Relaxed structures: P42/mnm TiO2(100) on R-3c IrF3(11-20)

3 cells of TiO2(100) on 1 of IrF3(11-20), with [011] along [1-10-1]; the film is strained by −1.1% and −4.6% in the plane and +3.3% along its normal. The learned potential PET-MAD placed the film on the substrate, for up to three pairs of terminations. DFT then relaxed up to 6 Å on each side of the interface, with the rest of the substrate held and the rest of the film rigid, and the same atoms of each slab alone.

The interface (48 F, 16 Ir, 48 O and 24 Ti atoms), relaxed in r2SCAN+rVV10:
136
Lattice="5.3411 0 0 0.8674 7.1881 0 0 0 51.84" pbc="T T F"
F 1.404 0.852 6.663
F 4.392 2.803 6.662
F 3.307 5.41 6.917
Ir 2.674 0.029 7.813
Ir 3.104 3.597 7.811
F 2.905 1.81 8.7
F 1.378 4.28 8.694
F 5.251 6.499 8.695
F 0.225 1.796 9.425
F 3.994 4.2 9.486
F 2.649 6.592 9.475
Ir 5.754 3.596 10.303
Ir 0.887 7.186 10.299
F 3.631 0.612 11.117
F 2.145 2.988 11.114
F 0.65 5.391 11.171
F 3.321 5.391 11.904
F 0.96 0.65 11.955
F 4.819 2.947 11.963
Ir 2.671 0 12.774
Ir 3.104 3.594 12.774
F 2.887 1.797 13.639
F 1.373 4.23 13.564
F 5.269 6.552 13.564
F 0.217 1.797 14.353
F 4.044 4.23 14.429
F 2.599 6.552 14.429
Ir 0 0 15.218
Ir 0.434 3.594 15.218
F 3.61 0.636 16.008
F 2.165 2.958 16.008
F 0.651 5.391 16.084
F 3.321 5.391 16.797
F 0.939 0.636 16.873
F 4.835 2.958 16.873
Ir 2.671 0 17.662
Ir 3.104 3.594 17.662
F 2.887 1.797 18.528
F 1.373 4.23 18.452
F 5.269 6.552 18.452
F 0.217 1.797 19.241
F 4.044 4.23 19.317
F 2.599 6.552 19.317
Ir 0 0 20.107
Ir 0.434 3.594 20.107
F 3.612 0.623 20.921
F 2.162 2.952 20.893
F 0.651 5.393 20.974
F 3.331 5.402 21.692
F 0.94 0.63 21.766
F 4.844 2.95 21.762
Ir 3.11 3.597 22.541
Ir 2.665 0.007 22.582
F 1.373 4.225 23.299
F 2.872 1.811 23.444
F 5.252 6.583 23.42
F 5.539 1.787 24.163
F 4.076 4.242 24.17
F 2.569 6.59 24.245
Ir 0.45 3.58 24.993
Ir 5.339 0.033 25.097
F 3.641 0.577 26.028
F 0.676 5.377 25.953
F 2.039 2.975 26.061
O 0.989 0.62 26.71
O 4.924 3.041 26.698
O 3.394 5.38 26.773
Ti 3.401 7.002 27.476
Ti 1.067 2.263 27.716
Ti 4.735 4.596 27.757
O 5.009 6.406 28.43
O 2.638 1.597 28.466
O 1.131 4.014 28.494
O 5.263 1.618 29.119
O 2.309 6.377 29.11
O 3.77 3.961 29.159
Ti 6.075 7.058 29.891
Ti 3.631 2.203 30.03
Ti 2.154 4.679 29.994
O 3.642 0.543 30.856
O 2.124 2.962 30.871
O 5.983 5.379 30.854
O 0.966 0.571 31.462
O 4.795 2.958 31.476
O 3.311 5.351 31.479
Ti 1.001 2.25 32.354
Ti 4.851 4.646 32.354
Ti 3.36 7.042 32.354
O 2.532 1.546 33.255
O 1.041 3.942 33.255
O 4.891 6.338 33.255
O 5.202 1.548 33.824
O 3.711 3.944 33.824
O 2.22 6.34 33.824
Ti 3.67 2.251 34.723
Ti 2.179 4.647 34.723
Ti 6.029 7.043 34.723
O 3.631 0.563 35.626
O 2.14 2.959 35.626
O 0.649 5.355 35.626
O 0.962 0.562 36.193
O 4.812 2.958 36.193
O 3.32 5.354 36.193
Ti 1.001 2.25 37.093
Ti 4.851 4.646 37.093
Ti 3.36 7.042 37.093
O 2.532 1.546 37.995
O 1.041 3.942 37.995
O 4.891 6.338 37.995
O 5.202 1.548 38.563
O 3.711 3.944 38.563
O 2.22 6.34 38.563
Ti 3.67 2.251 39.462
Ti 2.179 4.647 39.462
Ti 6.029 7.043 39.462
O 3.652 0.581 40.36
O 2.161 2.977 40.36
O 0.67 5.373 40.36
O 0.981 0.58 40.965
O 4.83 2.976 40.965
O 3.339 5.372 40.965
Ti 0.977 2.243 41.862
Ti 4.827 4.639 41.862
Ti 3.336 7.035 41.862
O 2.635 1.61 42.695
O 1.143 4.006 42.695
O 4.993 6.402 42.695
O 5.391 1.662 43.385
O 3.9 4.058 43.385
O 2.409 6.454 43.385
Ti 3.619 2.22 44.132
Ti 2.128 4.616 44.132
Ti 5.978 7.012 44.132
O 3.912 0.741 45.149
O 2.421 3.137 45.149
O 0.93 5.533 45.149

The strained slab of P42/mnm TiO2(100) alone (48 O and 24 Ti atoms), relaxed in r2SCAN+rVV10:
72
Lattice="5.3411 0 0 0.8674 7.1881 0 0 0 32" pbc="T T F"
O 1.221 0.721 6.759
O 5.071 3.117 6.759
O 3.58 5.513 6.759
Ti 0.931 2.202 7.774
Ti 4.781 4.598 7.774
Ti 3.29 6.994 7.774
O 2.705 1.644 8.521
O 1.213 4.04 8.521
O 5.063 6.436 8.521
O 5.294 1.594 9.224
O 3.803 3.99 9.224
O 2.312 6.386 9.224
Ti 3.635 2.223 10.047
Ti 2.144 4.619 10.047
Ti 5.994 7.015 10.047
O 3.625 0.555 10.94
O 2.133 2.951 10.94
O 5.983 5.347 10.94
O 0.953 0.554 11.557
O 4.803 2.95 11.557
O 3.311 5.346 11.557
Ti 0.983 2.231 12.445
Ti 4.833 4.627 12.445
Ti 3.342 7.023 12.445
O 2.514 1.527 13.347
O 1.023 3.923 13.347
O 4.873 6.319 13.347
O 5.184 1.529 13.915
O 3.693 3.925 13.915
O 2.202 6.321 13.915
Ti 3.652 2.232 14.814
Ti 2.161 4.628 14.814
Ti 6.011 7.024 14.814
O 3.613 0.544 15.717
O 2.122 2.94 15.717
O 5.972 5.336 15.717
O 0.944 0.543 16.284
O 4.794 2.939 16.284
O 3.302 5.335 16.284
Ti 0.983 2.231 17.184
Ti 4.833 4.627 17.184
Ti 3.342 7.023 17.184
O 2.514 1.527 18.086
O 1.023 3.923 18.086
O 4.873 6.319 18.086
O 5.184 1.529 18.654
O 3.693 3.925 18.654
O 2.202 6.321 18.654
Ti 3.652 2.232 19.553
Ti 2.161 4.628 19.553
Ti 6.011 7.024 19.553
O 3.634 0.562 20.451
O 2.143 2.958 20.451
O 0.652 5.354 20.451
O 0.963 0.561 21.056
O 4.813 2.957 21.056
O 3.321 5.353 21.056
Ti 0.959 2.224 21.953
Ti 4.809 4.62 21.953
Ti 3.318 7.016 21.953
O 2.617 1.591 22.786
O 1.125 3.987 22.786
O 4.975 6.383 22.786
O 5.374 1.643 23.476
O 3.882 4.039 23.476
O 2.391 6.435 23.476
Ti 3.602 2.201 24.224
Ti 2.11 4.597 24.224
Ti 5.96 6.993 24.224
O 3.894 0.722 25.241
O 2.403 3.118 25.241
O 0.912 5.514 25.241

The interface (48 F, 16 Ir, 48 O and 24 Ti atoms), relaxed in r2SCAN+rVV10:
136
Lattice="5.3411 0 0 0.8674 7.1881 0 0 0 51.84" pbc="T T F"
F 3.543 1.276 6.628
F 3.406 5.343 7.032
F 1.025 0.662 7.133
Ir 2.643 0.054 7.905
Ir 3.086 3.469 7.897
F 1.345 4.144 8.605
F 5.241 6.516 8.711
F 2.75 1.759 8.883
F 5.456 1.778 9.463
F 4.009 4.189 9.52
F 2.526 6.409 9.459
Ir 5.759 3.567 10.319
Ir 0.863 7.151 10.324
F 3.626 0.624 11.155
F 2.147 2.966 11.152
F 0.692 5.354 11.188
F 3.34 5.388 11.939
F 0.952 0.62 11.979
F 4.838 2.979 12
Ir 2.671 0 12.806
Ir 3.104 3.594 12.806
F 1.373 4.23 13.595
F 5.269 6.552 13.595
F 2.887 1.797 13.671
F 0.217 1.797 14.385
F 4.044 4.23 14.461
F 2.599 6.552 14.461
Ir 0 0 15.25
Ir 0.434 3.594 15.25
F 3.61 0.636 16.04
F 2.165 2.958 16.04
F 0.651 5.391 16.115
F 3.321 5.391 16.829
F 0.939 0.636 16.905
F 4.835 2.958 16.905
Ir 2.671 0 17.694
Ir 3.104 3.594 17.694
F 1.373 4.23 18.484
F 5.269 6.552 18.484
F 2.887 1.797 18.559
F 0.217 1.797 19.273
F 4.044 4.23 19.349
F 2.599 6.552 19.349
Ir 0 0 20.138
Ir 0.434 3.594 20.138
F 3.613 0.642 20.925
F 2.163 2.971 20.953
F 5.991 5.389 21.006
F 3.311 5.381 21.724
F 0.93 0.644 21.795
F 4.835 2.965 21.798
Ir 3.11 3.588 22.613
Ir 3.532 7.186 22.573
F 5.269 6.559 23.332
F 2.902 1.784 23.475
F 1.392 4.201 23.452
F 0.237 1.808 24.196
F 2.567 6.542 24.202
F 4.073 4.194 24.277
Ir 5.326 0.015 25.026
Ir 0.437 3.563 25.129
F 5.967 5.407 25.986
F 3.737 0.621 26.093
F 2.134 3.019 26.061
O 0.852 0.555 26.73
O 4.787 2.976 26.742
O 3.249 5.404 26.805
Ti 3.242 3.782 27.509
Ti 4.709 1.333 27.749
Ti 1.908 6.188 27.79
O 3.138 1.999 28.499
O 1.634 4.378 28.462
O 5.513 6.77 28.526
O 4.335 4.407 29.142
O 0.513 1.978 29.151
O 2.874 6.823 29.192
Ti 0.569 3.726 29.925
Ti 4.489 6.106 30.027
Ti 2.145 1.393 30.063
O 3.652 0.634 30.904
O 2.134 3.053 30.889
O 0.661 5.405 30.887
O 0.981 0.638 31.509
O 4.81 3.026 31.494
O 3.333 5.434 31.511
Ti 4.775 1.346 32.387
Ti 3.284 3.742 32.387
Ti 1.793 6.138 32.387
O 3.244 2.05 33.288
O 1.753 4.446 33.288
O 5.603 6.842 33.288
O 0.574 2.049 33.857
O 4.424 4.445 33.857
O 2.933 6.841 33.857
Ti 2.106 1.346 34.756
Ti 0.615 3.742 34.756
Ti 4.465 6.138 34.756
O 3.636 0.637 35.659
O 2.145 3.034 35.659
O 5.995 5.429 35.659
O 0.965 0.639 36.226
O 4.814 3.035 36.226
O 3.323 5.431 36.226
Ti 4.775 1.346 37.126
Ti 3.284 3.742 37.126
Ti 1.793 6.138 37.126
O 3.244 2.05 38.028
O 1.753 4.446 38.028
O 5.603 6.842 38.028
O 0.574 2.049 38.596
O 4.424 4.445 38.596
O 2.933 6.841 38.596
Ti 2.106 1.346 39.495
Ti 0.615 3.742 39.495
Ti 4.465 6.138 39.495
O 3.615 0.619 40.393
O 2.124 3.015 40.393
O 5.974 5.411 40.393
O 0.946 0.62 40.998
O 4.796 3.016 40.998
O 3.304 5.412 40.998
Ti 4.799 1.353 41.895
Ti 3.308 3.749 41.895
Ti 1.817 6.145 41.895
O 3.142 1.986 42.728
O 1.65 4.382 42.728
O 5.5 6.778 42.728
O 0.385 1.934 43.418
O 4.235 4.33 43.418
O 2.743 6.726 43.418
Ti 2.157 1.376 44.165
Ti 0.665 3.772 44.165
Ti 4.515 6.168 44.165
O 3.355 0.46 45.182
O 1.864 2.856 45.182
O 5.714 5.252 45.182

The interface (48 F, 16 Ir, 48 O and 24 Ti atoms), relaxed in r2SCAN+rVV10:
136
Lattice="5.3411 0 0 0.8674 7.1881 0 0 0 51.84" pbc="T T F"
F 3.394 5.71 6.672
F 4.078 1.645 6.826
F 1.67 1.78 6.846
Ir 2.813 0.251 7.719
Ir 2.953 3.209 7.694
F 1.456 4.268 8.51
F 5.202 6.452 8.543
F 2.928 1.782 8.983
F 4.148 4.213 9.01
F 2.508 6.519 9.1
F 0.239 1.783 9.245
Ir 5.756 3.601 10.094
Ir 0.881 7.163 10.11
F 3.665 0.598 11.001
F 2.105 2.998 10.997
F 5.988 5.38 10.982
F 0.981 0.639 11.746
F 4.801 2.966 11.751
F 3.311 5.391 11.755
Ir 2.671 0 12.625
Ir 3.104 3.594 12.625
F 1.373 4.23 13.415
F 5.269 6.552 13.415
F 2.887 1.797 13.49
F 0.217 1.797 14.204
F 4.044 4.23 14.28
F 2.599 6.552 14.28
Ir 0 0 15.069
Ir 0.434 3.594 15.069
F 3.61 0.636 15.859
F 2.165 2.958 15.859
F 0.651 5.391 15.934
F 3.321 5.391 16.648
F 0.939 0.636 16.724
F 4.835 2.958 16.724
Ir 2.671 0 17.513
Ir 3.104 3.594 17.513
F 1.373 4.23 18.303
F 5.269 6.552 18.303
F 2.887 1.797 18.378
F 0.217 1.797 19.092
F 4.044 4.23 19.168
F 2.599 6.552 19.168
Ir 0 0 19.957
Ir 0.434 3.594 19.957
F 3.613 0.625 20.753
F 2.152 2.96 20.774
F 0.677 5.388 20.832
F 0.921 0.651 21.612
F 4.834 2.968 21.616
F 3.388 5.387 21.564
Ir 2.644 0.022 22.41
Ir 3.108 3.591 22.427
F 2.722 1.822 23.286
F 1.375 4.107 23.285
F 5.22 6.59 23.271
F 4.133 4.222 24.031
F 2.521 6.703 24.045
F 5.097 1.79 24.227
Ir 0.454 3.486 24.963
Ir 6.114 7.158 24.991
F 1.342 5.255 25.455
O 3.71 0.48 26.285
O 1.881 2.942 26.285
F 4.666 2.87 26.502
F 0.868 0.464 26.636
O 5.098 5.176 27.136
Ti 3.087 1.923 27.374
Ti 1.262 4.236 27.651
Ti 5.536 6.762 27.827
O 3.022 3.594 28.445
O 1.75 5.907 28.423
O 4.39 1.305 28.622
O 1.799 1.21 28.926
O 5.718 3.588 29.112
O 4.344 6.093 29.25
Ti 4.021 4.264 29.907
Ti 2.775 6.786 29.937
Ti 0.306 1.897 30.014
O 0.291 0.216 30.835
O 2.611 5.038 30.829
O 4.121 2.659 30.892
O 1.448 2.622 31.441
O 2.929 0.259 31.453
O 5.299 5.03 31.485
Ti 2.982 1.927 32.345
Ti 1.491 4.323 32.345
Ti 5.341 6.719 32.345
O 4.513 1.223 33.247
O 3.022 3.619 33.247
O 1.531 6.015 33.247
O 1.842 1.225 33.815
O 5.692 3.621 33.815
O 4.2 6.017 33.815
Ti 0.31 1.927 34.714
Ti 4.16 4.324 34.714
Ti 2.669 6.72 34.714
O 0.271 0.24 35.617
O 4.121 2.636 35.617
O 2.63 5.032 35.617
O 2.943 0.238 36.184
O 1.452 2.635 36.184
O 5.301 5.031 36.184
Ti 2.982 1.927 37.084
Ti 1.491 4.323 37.084
Ti 5.341 6.719 37.084
O 4.513 1.223 37.986
O 3.022 3.619 37.986
O 1.531 6.015 37.986
O 1.842 1.225 38.554
O 5.692 3.621 38.554
O 4.2 6.017 38.554
Ti 0.31 1.927 39.453
Ti 4.16 4.324 39.453
Ti 2.669 6.72 39.453
O 0.292 0.258 40.351
O 4.142 2.654 40.351
O 2.651 5.05 40.351
O 2.962 0.257 40.956
O 1.47 2.653 40.956
O 5.32 5.049 40.956
Ti 2.958 1.92 41.853
Ti 1.467 4.316 41.853
Ti 5.317 6.712 41.853
O 4.615 1.287 42.686
O 3.124 3.683 42.686
O 1.633 6.079 42.686
O 2.031 1.339 43.376
O 0.54 3.735 43.376
O 4.39 6.131 43.376
Ti 0.259 1.897 44.124
Ti 4.109 4.293 44.124
Ti 2.618 6.689 44.124
O 0.552 0.418 45.141
O 4.402 2.814 45.141
O 2.911 5.21 45.141
